Relaxed structures from a DFT study of interstitial H near the interface of amorphous ZrO2 on amorphous Al2O3

They can include metastable forms and reference structures, such as a clean host or a free molecule. Learned potentials proposed many of the starting structures, and made any amorphous part.

A periodic cell (Al104HO316Zr80, charge -1), relaxed in HSE06:
501
Lattice="11 11 0 -11 11 0 0 0 23.5601" pbc="T T T"
Al 3.262 7.142 0.088
Al 3.267 18.145 0.093
O 0.694 4.512 0.16
Zr 0.004 6.554 0.189
O 0.683 15.527 0.164
Zr -0.004 17.573 0.174
Zr 1.07 9.473 0.399
Zr -6.387 13.254 0.425
Zr 4.609 13.263 0.438
Zr 1.08 20.478 0.394
O -1.405 3.085 0.534
O 3.726 5.418 0.545
O 7.073 7.241 0.537
O -3.923 7.251 0.528
O -1.422 14.102 0.546
O -8.726 11.156 0.58
O 2.264 11.157 0.583
O 3.716 16.422 0.559
Zr -2.903 12.793 0.802
Zr 8.111 12.784 0.801
Zr 8.004 8.915 1.036
Zr 4.454 9.99 1.048
O -0.94 8.275 1.072
Zr -2.987 8.919 1.065
Zr -6.544 9.99 1.053
O -0.944 19.288 1.05
O 1.631 7.562 1.277
O 1.615 18.569 1.286
O -6.651 7.767 1.439
O 4.35 7.768 1.429
O -2.443 10.938 1.383
O 8.559 10.933 1.394
O -3.59 4.991 1.612
O -3.601 15.98 1.609
O 0.849 1.956 1.681
O 6.283 9.813 1.741
O 0.844 12.964 1.685
O -4.719 9.813 1.757
Zr -5.664 5.785 1.902
Zr 5.331 5.785 1.894
O -6.693 12.063 1.984
O 4.31 12.073 1.991
O -6.024 14.658 2.005
O 4.986 14.663 2.014
O -0.786 5.847 2.118
O -0.795 16.862 2.111
Zr -0.006 3.816 2.178
Zr -0.005 14.827 2.177
O 0.722 9.826 2.384
O 0.716 20.834 2.379
O -4.082 12.602 2.529
O 6.933 12.603 2.55
O -7.715 9.852 2.695
O 3.29 9.856 2.692
Zr -8.931 11.593 2.763
Zr 2.068 11.595 2.765
O 1.587 4.316 3.123
Zr -0.375 8.065 3.071
O 8.472 8.939 3.096
O -2.53 8.954 3.115
O 1.59 15.326 3.12
Zr -0.377 19.073 3.053
Zr 2.97 7.917 3.258
Zr 2.964 18.914 3.264
Zr -2.724 5.341 3.414
O 3.917 6.121 3.367
O -4.365 6.693 3.389
O 6.635 6.692 3.385
Zr -3.602 10.797 3.443
Zr 7.419 10.787 3.428
Zr -2.728 16.341 3.409
O 3.918 17.123 3.38
O -1.518 3.604 3.577
Zr -5.818 13.361 3.579
Zr 5.189 13.363 3.595
O -1.515 14.61 3.574
O 1.239 7.108 3.919
O 1.231 18.101 3.925
O -7.7 12.567 4.12
O 3.314 12.551 4.133
O -1.933 11.72 4.158
O 9.071 11.719 4.172
O -4.047 14.905 4.206
O 6.951 14.913 4.214
O -1.61 6.961 4.379
O -1.605 17.962 4.378
O -4.935 9.572 4.465
O 6.076 9.584 4.458
O -10.017 11.735 4.466
O 0.976 11.741 4.452
Zr 2.706 4.946 4.621
Zr 2.701 15.947 4.627
O -6.562 14.877 4.703
O 4.434 14.886 4.712
Zr -3.525 7.958 4.865
Zr 7.473 7.954 4.858
O -0.113 8.957 4.973
Zr -2.634 13.481 4.998
Zr 8.359 13.485 5.01
O -0.105 19.962 4.958
O -7.524 8.39 5.142
O 3.488 8.401 5.131
O -4.48 12.404 5.057
O 6.51 12.423 5.096
Zr -0.606 10.832 5.515
Zr 10.402 10.829 5.516
O 8.489 9.667 5.637
O 1.856 3.382 5.688
O -3.443 5.978 5.681
O -2.527 9.673 5.652
O 1.844 14.374 5.673
O -3.437 16.964 5.666
Zr -8.663 12.386 5.967
Zr 2.333 12.375 5.97
Zr -5.117 15.723 5.975
Zr 5.877 15.743 5.985
Zr -0.044 18.135 6.035
O 1.669 5.918 6.137
Zr -0.026 7.158 6.069
Zr 4.806 9.466 6.149
Zr -6.199 9.454 6.151
O 1.656 16.911 6.151
O -0.984 1.91 6.264
O -0.73 5.187 6.301
O -6.845 11.419 6.319
O -0.993 12.9 6.266
O -0.729 16.151 6.279
O 4.22 5.892 6.406
O 4.138 11.421 6.372
O 4.199 16.89 6.459
O -4.473 8.318 6.646
O 6.533 8.322 6.634
O -3.225 3.493 6.673
O 1.253 10.851 6.735
O -3.225 14.469 6.67
O -9.708 10.852 6.764
Zr 0.79 4.144 7.244
O -6.045 14.272 7.202
O 4.959 14.271 7.203
Zr 0.793 15.12 7.236
O 1.172 8.092 7.44
O 1.146 19.084 7.422
Zr -2.444 5.26 7.514
Zr -5.261 12.409 7.513
Zr 5.78 12.428 7.529
Zr -2.439 16.239 7.497
Zr 2.976 6.878 7.635
Zr -3.169 9.703 7.577
Zr 7.837 9.72 7.555
O 9.939 10.448 7.578
O -1.081 10.456 7.573
O -1.545 18.266 7.616
O -1.549 7.306 7.651
O -3.228 11.807 7.667
O 7.81 11.823 7.679
Zr 2.921 17.898 7.658
O 1.569 2.294 7.925
O -4.512 5.324 7.947
O 3.832 8.712 7.947
O -5.162 10.335 7.931
O 5.862 10.347 7.913
O 1.62 13.289 7.918
O -4.501 16.306 7.937
O -7.202 8.728 7.96
Zr -1.392 1.61 8.257
Zr -1.441 12.594 8.256
O -0.943 3.73 8.418
Zr 0.756 9.877 8.443
O -0.928 14.701 8.41
Zr 0.767 20.86 8.441
O 1.557 5.51 8.521
O 1.585 16.469 8.536
O -6.943 11.989 8.927
O 4.191 12.088 9.014
Zr -5.82 15.284 9.041
Zr 5.181 15.266 9.03
O -4.793 13.424 9.232
O 6.296 13.498 9.229
O 4.08 6.05 9.395
O 8.364 9.179 9.436
O 4.144 17.085 9.442
O 0.023 0.7 9.524
O -2.351 5.582 9.543
O -2.589 9.245 9.483
Zr -6.649 10.024 9.546
Zr 4.35 10.034 9.537
O -0.035 11.689 9.527
O -2.339 16.551 9.527
O 2.261 10.573 9.582
O 3.31 3.578 9.668
O 3.29 14.668 9.689
O -8.77 10.42 9.781
Zr -8.722 12.765 9.786
Zr 2.313 12.794 9.788
Zr -1.476 7.432 9.919
Zr -1.481 18.406 9.876
O 0.096 19.693 10.024
O -1.988 2.175 10.121
O 0.15 8.679 10.062
O -2.034 13.176 10.119
O -5.202 8.498 10.193
O 5.71 8.498 10.319
O 2.331 18.394 10.325
Zr 2.285 5.266 10.427
Zr 2.207 16.314 10.463
O 0.926 3.704 10.638
Zr -1.365 4.067 10.629
O 2.378 7.36 10.57
O 0.93 14.688 10.639
Zr -1.36 15.037 10.614
O -5.125 10.951 10.691
O 5.916 10.958 10.659
Zr 5.606 12.883 11.047
O -0.389 6.038 11.131
Zr -6.507 7.283 11.114
Zr -5.394 12.891 11.091
O -5.358 15.023 11.059
O 5.602 15.051 11.071
O -0.307 17.021 11.072
Zr -3.676 9.604 11.189
Zr 7.323 9.577 11.163
Zr 4.401 7.397 11.404
O 3.576 9.339 11.366
Zr -0.785 0.861 11.468
O -7.314 9.131 11.455
Zr -0.771 11.837 11.467
O -7.299 12.613 11.465
O 3.698 12.701 11.472
O -2.47 18.802 11.55
O -2.52 7.837 11.585
Zr 1.58 19.941 11.564
O 1.312 1.418 11.748
Zr 1.555 8.908 11.693
O 1.32 12.406 11.732
O -2.72 11.303 11.94
O 8.269 11.306 11.91
O -2.75 4.445 12.137
O -2.718 15.436 12.122
O -0.776 2.749 12.246
O 3.272 5.571 12.161
O -4.81 6.543 12.221
O 6.246 6.517 12.194
O -0.774 13.732 12.233
O 3.284 16.887 12.202
Al -4.472 4.806 12.295
O -0.047 10.089 12.329
Al -4.442 15.801 12.281
O -0.018 21.099 12.286
Al 0.933 3.175 12.367
Al 0.93 14.153 12.367
Al -0.178 17.25 12.841
Al -0.202 6.24 12.893
Al -8.255 12.193 12.925
Al 2.761 12.191 12.913
O -4.507 13.057 12.909
O 6.465 13.067 12.895
O 1.164 18.444 12.999
Al -3.414 7.325 13.106
O 1.161 7.403 13.058
O 7.105 9.052 13.111
Al -3.366 18.293 13.07
O -3.994 9.076 13.156
O 0.741 15.769 13.214
O 0.696 4.751 13.256
O 3.934 7.766 13.428
O -8.877 10.45 13.432
O 2.091 10.514 13.471
Al -2.854 12.315 13.509
Al 8.102 12.303 13.49
O 2.209 2.842 13.584
O 2.192 13.836 13.603
O -1.883 6.288 13.696
Al 2.822 6.342 13.723
O -1.829 17.267 13.669
O -6.729 11.603 13.802
O 4.255 11.601 13.761
O 9.835 11.745 13.828
O -1.12 11.774 13.85
Al 2.76 17.565 13.796
O -4.343 15.55 14.041
Al -2.59 4.53 14.141
O -4.384 4.57 14.06
O -7.414 8.153 14.121
Al 0.333 10.679 14.112
Al -2.558 15.531 14.132
Al 0.319 21.653 14.063
O -2.357 2.793 14.43
Al -7.391 9.992 14.437
Al -5.346 12.479 14.377
Al 5.608 12.488 14.36
O -2.326 13.802 14.442
O 4.39 5.693 14.648
Al 3.514 10.04 14.595
O -3.94 11.423 14.7
O 7.007 11.414 14.686
O 4.396 16.812 14.676
O 6.825 7.248 14.833
Al -4.133 9.648 14.831
Al 6.837 9.629 14.752
Al 1.51 4.038 14.873
O -4.209 7.306 14.9
Al 1.516 15.092 14.851
Al 4.925 7.444 14.982
O 0.837 1.153 15.117
Al -0.788 2.094 15.083
O 5.15 9.322 15.148
Al -0.767 13.109 15.122
O 1.982 5.776 15.236
Al -6.076 7.491 15.175
H 2.647 8.811 15.24
O 0.85 12.174 15.21
Al -5.558 15.516 15.308
Al 5.401 15.551 15.328
O 1.953 16.839 15.253
O -5.806 9.467 15.423
O -0.242 9.642 15.418
O -0.223 20.613 15.384
O -0.187 3.795 15.513
O -0.172 14.831 15.502
O -5.744 13.722 15.582
O 5.244 13.72 15.622
O 8.174 9.162 15.823
O -2.791 9.154 15.865
O -2.57 5.19 15.977
O -7.898 10.803 15.96
O 3.358 11.142 16.032
O -2.565 16.175 15.971
Al -2.792 7.29 16.088
Al -2.823 18.299 16.062
O 2.385 3.151 16.184
Al -8.824 12.314 16.24
O 2.392 14.262 16.217
Al 2.203 12.45 16.278
O -1.017 7.071 16.39
O -1.053 18.077 16.394
Al 9.257 10.405 16.543
O -1.407 12.203 16.502
O 9.602 12.201 16.486
Al -0.747 5.179 16.618
Al -1.685 10.394 16.564
Al -0.771 16.193 16.617
O 4.281 7.234 16.69
Al 0.074 8.446 16.683
Al 0.021 19.455 16.689
O -6.698 7.322 16.835
Al 2.338 6.266 16.954
Al 2.265 17.265 16.992
O -5.157 15.822 17.058
O 5.826 15.853 17.078
Al -6.676 10.311 17.212
O 1.6 18.926 17.343
O 1.597 7.881 17.416
Al 4.218 10.474 17.414
Al -5.492 13.379 17.369
Al 5.517 13.396 17.421
Al -3.376 4.682 17.52
O 0.747 5.478 17.516
Al -3.377 15.656 17.505
O 0.709 16.512 17.54
O -5.674 11.699 17.574
O -3.751 13.836 17.563
O 7.254 13.86 17.563
O -3.712 18.139 17.617
O -3.666 7.11 17.663
O -0.638 9.691 17.833
O -2.978 10.959 17.843
O 7.975 10.995 17.792
Al -2.501 12.637 17.771
Al 8.511 12.658 17.754
O -0.686 20.706 17.807
Al 5.525 7.59 17.874
O 5.379 11.725 17.867
O -8.533 12.526 17.949
Al 2.514 3.377 17.967
Al -5.404 7.601 17.983
O 2.454 12.598 18.003
Al 2.509 14.44 18.013
O -1.416 4.397 18.138
O 3.181 5.148 18.077
O 5.405 9.316 18.071
O -1.423 15.397 18.139
O 3.165 16.209 18.124
O -5.501 9.315 18.178
O -8.06 10.066 18.406
O 2.802 10.124 18.437
Al 4.885 4.96 18.628
O -6.61 14.14 18.604
O 4.371 14.183 18.619
Al 4.879 15.985 18.662
Al 6.695 10.355 18.795
Al 2.04 8.654 18.929
Al -4.187 10.26 18.875
Al 2.09 19.656 18.889
O 1.145 3.531 19.144
Al 0.15 5.037 19.197
O 1.13 14.573 19.166
O -3.427 16.13 19.237
Al 0.109 16.054 19.214
O -1.884 2.048 19.332
O -3.417 5.107 19.264
O 5.261 6.594 19.293
O -1.89 13.061 19.338
O -5.7 6.59 19.364
Al -0.369 10.386 19.443
Al -3.09 18.014 19.407
Al -0.355 21.382 19.415
Al -3.046 6.958 19.467
Al -8.365 11.502 19.462
Al 2.565 11.553 19.527
O 7.485 8.911 19.596
O -1.324 6.879 19.691
O -3.424 8.843 19.677
O -10.192 11.637 19.748
O -1.361 17.931 19.665
Al -2.209 3.836 19.784
O 0.757 11.68 19.781
Al -2.234 14.848 19.779
O 0.635 19.991 19.84
O 0.615 9.006 19.913
O 1.081 6.249 20.172
O 2.998 7.939 20.185
O 1.045 17.252 20.191
O 2.997 18.918 20.181
O -4.36 11.421 20.285
O 6.648 11.417 20.321
Al 0.949 2.309 20.407
Al 0.895 13.36 20.43
O -8.299 12.994 20.488
O 2.654 13.033 20.543
O -5.717 15.459 20.451
O 5.281 15.451 20.48
Al -0.051 7.544 20.635
O -1.624 10.778 20.585
O 9.401 10.765 20.572
Al -7.079 14.221 20.585
Al 3.905 14.232 20.62
Al -0.07 18.571 20.607
Al -2.796 12.278 20.709
Al 8.214 12.264 20.71
O -0.766 4.218 20.754
O -7.304 10.629 20.769
O 3.686 10.655 20.758
O -0.786 15.217 20.757
Al 2.652 6.317 21.016
O -3.241 14.039 21.021
O 7.774 14.03 21.03
Al 2.624 17.323 21.023
O -3.811 18.03 21.124
Al -5.326 6.093 21.199
Al 5.677 6.113 21.151
O -3.782 6.971 21.189
Al 7.17 8.776 21.321
O 2.928 4.531 21.352
Al -3.806 8.712 21.392
Al -7.085 8.877 21.4
Al 3.903 8.892 21.404
O 2.917 15.55 21.366
Al -5.782 11.286 21.453
Al 5.212 11.3 21.462
O -5.99 13.243 21.61
O 5.002 13.243 21.617
O -5.391 9.371 21.711
O 5.585 9.392 21.721
Al -4.674 14.484 21.837
Al 6.336 14.467 21.846
O -6.725 6.964 21.948
O 4.277 6.96 21.928
O 0.416 2.408 22.12
O 0.386 13.424 22.147
O 0.015 8.042 22.339
Al -1.54 10.637 22.338
Al 9.476 10.619 22.323
O 0.012 19.065 22.314
O -2.585 12.036 22.482
O 8.444 12.027 22.482
Al -0.688 3.851 22.571
O -4.648 5.073 22.604
O -2.663 9.3 22.601
O 8.317 9.305 22.57
Al -0.707 14.864 22.587
O -4.628 16.101 22.56
O 1.915 6.353 22.674
O 1.908 17.369 22.686
O -1.621 5.493 22.966
O -1.628 16.505 22.96
Al 2.458 4.555 23.124
O -7.923 8.934 23.066
O 3.069 8.935 23.062
O 0.003 10.942 23.081
Al 2.449 15.564 23.14
O 0.011 21.941 23.078
O -5.948 11.359 23.231
O 5.03 11.369 23.236
Al 1.241 1.549 23.51
O 2.739 2.786 23.453
Al -3.288 5.707 23.539
Al 1.233 12.552 23.517
O -4.456 13.724 23.495
O 6.55 13.695 23.499
O 2.731 13.795 23.461
Al -3.293 16.701 23.543
